Relaxed structures: YTeBr

Biaxial strain was applied to YTeBr in the (001) plane. Positive strain is tensile. Indices refer to the conventional cell of the ordered crystal (Pmmn). The atoms and the rest of the lattice relaxed, so that the only stress is the imposed one.

YTeBr (Pmmn), relaxed in LDA (GPAW):
{"group": "Pmmn", "origin": 2, "cell": {"a": 4.119, "b": 5.958, "c": 7.894}, "sites": [["Br", "2b", 0.25, 0.75, 0.3814], ["Te", "2b", 0.25, 0.75, 0.8668], ["Y", "2a", 0.25, 0.25, 0.8519]]}

YTeBr (Pmmn), -1% biaxial strain in the (001) plane, relaxed in HSE06+D3 (VASP):
{"group": "Pmmn", "origin": 2, "cell": {"a": 4.179, "b": 6.018, "c": 8.316}, "sites": [["Br", "2b", 0.25, 0.75, 0.3727], ["Te", "2b", 0.25, 0.75, 0.8775], ["Y", "2a", 0.25, 0.25, 0.8518]]}

YTeBr (Pmmn), -1% biaxial strain in the (001) plane, relaxed in rVV10 (our DFT code):
{"group": "Pmmn", "origin": 2, "cell": {"a": 4.201, "b": 6.066, "c": 8.124}, "sites": [["Br", "2b", 0.25, 0.75, 0.3867], ["Te", "2b", 0.25, 0.75, 0.8705], ["Y", "2a", 0.25, 0.25, 0.8475]]}

YTeBr (Pmmn), -1% biaxial strain in the (001) plane, relaxed in r2SCAN+D3(BJ) (our DFT code):
{"group": "Pmmn", "origin": 2, "cell": {"a": 4.176, "b": 6.017, "c": 8.171}, "sites": [["Br", "2b", 0.25, 0.75, 0.3799], ["Te", "2b", 0.25, 0.75, 0.8736], ["Y", "2a", 0.25, 0.25, 0.8498]]}

YTeBr (Pmmn), -1% biaxial strain in the (001) plane, relaxed in r2SCAN+rVV10 (VASP):
{"group": "Pmmn", "origin": 2, "cell": {"a": 4.176, "b": 6.022, "c": 8.168}, "sites": [["Br", "2b", 0.25, 0.75, 0.3803], ["Te", "2b", 0.25, 0.75, 0.8729], ["Y", "2a", 0.25, 0.25, 0.8497]]}

YTeBr (Pmmn), -1% biaxial strain in the (001) plane, relaxed in LDA (CP2K):
{"group": "Pmmn", "origin": 2, "cell": {"a": 4.068, "b": 5.915, "c": 7.948}, "sites": [["Br", "2b", 0.25, 0.75, 0.3807], ["Te", "2b", 0.25, 0.75, 0.8644], ["Y", "2a", 0.25, 0.25, 0.8542]]}

YTeBr (Pmmn), +1% biaxial strain in the (001) plane, relaxed in HSE06+D3 (VASP):
{"group": "Pmmn", "origin": 2, "cell": {"a": 4.264, "b": 6.139, "c": 8.227}, "sites": [["Br", "2b", 0.25, 0.75, 0.3694], ["Te", "2b", 0.25, 0.75, 0.8765], ["Y", "2a", 0.25, 0.25, 0.8539]]}

YTeBr (Pmmn), +1% biaxial strain in the (001) plane, relaxed in rVV10 (our DFT code):
{"group": "Pmmn", "origin": 2, "cell": {"a": 4.286, "b": 6.189, "c": 8.049}, "sites": [["Br", "2b", 0.25, 0.75, 0.383], ["Te", "2b", 0.25, 0.75, 0.87], ["Y", "2a", 0.25, 0.25, 0.8496]]}

YTeBr (Pmmn), +1% biaxial strain in the (001) plane, relaxed in r2SCAN+D3(BJ) (our DFT code):
{"group": "Pmmn", "origin": 2, "cell": {"a": 4.26, "b": 6.139, "c": 8.101}, "sites": [["Br", "2b", 0.25, 0.75, 0.3761], ["Te", "2b", 0.25, 0.75, 0.873], ["Y", "2a", 0.25, 0.25, 0.852]]}

YTeBr (Pmmn), +1% biaxial strain in the (001) plane, relaxed in r2SCAN+rVV10 (VASP):
{"group": "Pmmn", "origin": 2, "cell": {"a": 4.26, "b": 6.144, "c": 8.093}, "sites": [["Br", "2b", 0.25, 0.75, 0.377], ["Te", "2b", 0.25, 0.75, 0.8726], ["Y", "2a", 0.25, 0.25, 0.8516]]}

YTeBr (Pmmn), +1% biaxial strain in the (001) plane, relaxed in LDA (CP2K):
{"group": "Pmmn", "origin": 2, "cell": {"a": 4.15, "b": 6.035, "c": 7.88}, "sites": [["Br", "2b", 0.25, 0.75, 0.3776], ["Te", "2b", 0.25, 0.75, 0.8646], ["Y", "2a", 0.25, 0.25, 0.8555]]}

YTeBr (Pmmn), +2% biaxial strain in the (001) plane, relaxed in HSE06+D3 (VASP):
{"group": "Pmmn", "origin": 2, "cell": {"a": 4.306, "b": 6.2, "c": 8.182}, "sites": [["Br", "2b", 0.25, 0.75, 0.368], ["Te", "2b", 0.25, 0.75, 0.8761], ["Y", "2a", 0.25, 0.25, 0.8547]]}

YTeBr (Pmmn), +2% biaxial strain in the (001) plane, relaxed in rVV10 (our DFT code):
{"group": "Pmmn", "origin": 2, "cell": {"a": 4.328, "b": 6.25, "c": 8.014}, "sites": [["Br", "2b", 0.25, 0.75, 0.3813], ["Te", "2b", 0.25, 0.75, 0.8699], ["Y", "2a", 0.25, 0.25, 0.8505]]}

YTeBr (Pmmn), +2% biaxial strain in the (001) plane, relaxed in r2SCAN+D3(BJ) (our DFT code):
{"group": "Pmmn", "origin": 2, "cell": {"a": 4.302, "b": 6.2, "c": 8.07}, "sites": [["Br", "2b", 0.25, 0.75, 0.3742], ["Te", "2b", 0.25, 0.75, 0.8729], ["Y", "2a", 0.25, 0.25, 0.853]]}

YTeBr (Pmmn), +2% biaxial strain in the (001) plane, relaxed in LDA (GPAW):
{"group": "Pmmn", "origin": 2, "cell": {"a": 4.201, "b": 6.076, "c": 7.829}, "sites": [["Br", "2b", 0.25, 0.75, 0.3777], ["Te", "2b", 0.25, 0.75, 0.8668], ["Y", "2a", 0.25, 0.25, 0.8535]]}

YTeBr (Pmmn), +2% biaxial strain in the (001) plane, relaxed in r2SCAN+rVV10 (VASP):
{"group": "Pmmn", "origin": 2, "cell": {"a": 4.302, "b": 6.205, "c": 8.06}, "sites": [["Br", "2b", 0.25, 0.75, 0.3752], ["Te", "2b", 0.25, 0.75, 0.8725], ["Y", "2a", 0.25, 0.25, 0.8525]]}

YTeBr (Pmmn), +2% biaxial strain in the (001) plane, other dimensions held, relaxed in HSE06+D3 (VASP):
{"group": "Pmmn", "origin": 2, "cell": {"a": 4.306, "b": 6.2, "c": 8.271}, "sites": [["Br", "2b", 0.25, 0.75, 0.3648], ["Te", "2b", 0.25, 0.75, 0.8775], ["Y", "2a", 0.25, 0.25, 0.8559]]}

YTeBr (Pmmn), +2% biaxial strain in the (001) plane, other dimensions held, relaxed in rVV10 (our DFT code):
{"group": "Pmmn", "origin": 2, "cell": {"a": 4.328, "b": 6.25, "c": 8.085}, "sites": [["Br", "2b", 0.25, 0.75, 0.3789], ["Te", "2b", 0.25, 0.75, 0.871], ["Y", "2a", 0.25, 0.25, 0.8513]]}

YTeBr (Pmmn), +2% biaxial strain in the (001) plane, other dimensions held, relaxed in r2SCAN+D3(BJ) (our DFT code):
{"group": "Pmmn", "origin": 2, "cell": {"a": 4.302, "b": 6.2, "c": 8.135}, "sites": [["Br", "2b", 0.25, 0.75, 0.3718], ["Te", "2b", 0.25, 0.75, 0.8739], ["Y", "2a", 0.25, 0.25, 0.8539]]}

YTeBr (Pmmn), +2% biaxial strain in the (001) plane, other dimensions held, relaxed in r2SCAN+rVV10 (VASP):
{"group": "Pmmn", "origin": 2, "cell": {"a": 4.302, "b": 6.205, "c": 8.13}, "sites": [["Br", "2b", 0.25, 0.75, 0.3726], ["Te", "2b", 0.25, 0.75, 0.8735], ["Y", "2a", 0.25, 0.25, 0.8535]]}

YTeBr (Pmmn), +2% biaxial strain in the (001) plane, other dimensions held, relaxed in LDA (CP2K):
{"group": "Pmmn", "origin": 2, "cell": {"a": 4.191, "b": 6.094, "c": 7.913}, "sites": [["Br", "2b", 0.25, 0.75, 0.3736], ["Te", "2b", 0.25, 0.75, 0.8658], ["Y", "2a", 0.25, 0.25, 0.857]]}
